Relaxed crystal structures

Ca3Ga3TaSi2O14 (P321), relaxed in r2SCAN:
{"group": "P321", "cell": {"a": 8.105, "c": 4.978}, "sites": [["Ca", "3e", 0.4235, 0, 0], ["Ga", "3f", 0.7448, 0, 0.5], ["Ta", "1a", 0, 0, 0], ["Si", "2d", "1/3", "2/3", 0.5511], ["O", "2d", "1/3", "2/3", 0.2304], ["O", "6g", 0.0846, 0.2252, 0.2361], ["O", "6g", 0.1554, 0.679, 0.6903]]}

GaTaBr8 (Cmcm), relaxed in r2SCAN:
{"group": "Cmcm", "cell": {"a": 8.694, "b": 18.308, "c": 8.803}, "sites": [["Ga", "4c", 0, 0.1833, 0.25], ["Ta", "4c", 0, 0.3877, 0.25], ["Br", "8f", 0, 0.1169, 0.0303], ["Br", "8f", 0, 0.3683, 0.5272], ["Br", "8g", 0.2073, 0.2712, 0.25], ["Br", "8g", 0.2128, 0.4711, 0.25]]}

SrGaTaO5 (C2/c), relaxed in r2SCAN:
{"group": "C2/c", "cell": {"a": 6.912, "b": 9.239, "c": 7.482, "beta": 113.98}, "sites": [["Sr", "4e", 0, 0.3301, 0.25], ["Ga", "4e", 0, 0.6864, 0.25], ["Ta", "4a", 0, 0, 0], ["O", "4e", 0, 0.062, 0.25], ["O", "8f", 0.0961, 0.2008, 0.5999], ["O", "8f", 0.2003, 0.4402, 0.9129]]}

Sr2Ga2TaSbO10 (P-1), relaxed in r2SCAN:
{"group": "P-1", "cell": {"a": 5.667, "b": 5.843, "c": 7.431, "alpha": 105.67, "beta": 101.96, "gamma": 106.91}, "sites": [["Ta", "1a", 0, 0, 0], ["Sb", "1b", 0, 0, 0.5], ["Sr", "2i", 0.6578, 0.3245, 0.272], ["Ga", "2i", 0.3158, 0.6906, 0.245], ["O", "2i", 0.9252, 0.0554, 0.2506], ["O", "2i", 0.9119, 0.3042, 0.609], ["O", "2i", 0.7082, 0.1119, 0.9076], ["O", "2i", 0.7523, 0.6424, 0.9028], ["O", "2i", 0.3693, 0.2325, 0.5685]]}

Sr2Ga2TaSbO10 (P2/c), relaxed in r2SCAN:
{"group": "P2/c", "cell": {"a": 6.89, "b": 9.257, "c": 7.434, "beta": 114}, "sites": [["Ta", "2a", 0, 0, 0], ["Sb", "2b", 0.5, 0.5, 0], ["Sr", "2e", 0, 0.3306, 0.25], ["Sr", "2f", 0.5, 0.8339, 0.25], ["Ga", "2e", 0, 0.6857, 0.25], ["Ga", "2f", 0.5, 0.1899, 0.25], ["O", "2e", 0, 0.0636, 0.25], ["O", "2f", 0.5, 0.5684, 0.25], ["O", "4g", 0.0973, 0.1997, 0.6018], ["O", "4g", 0.5977, 0.6999, 0.5976], ["O", "4g", 0.198, 0.4419, 0.9184], ["O", "4g", 0.7001, 0.9375, 0.9131]]}
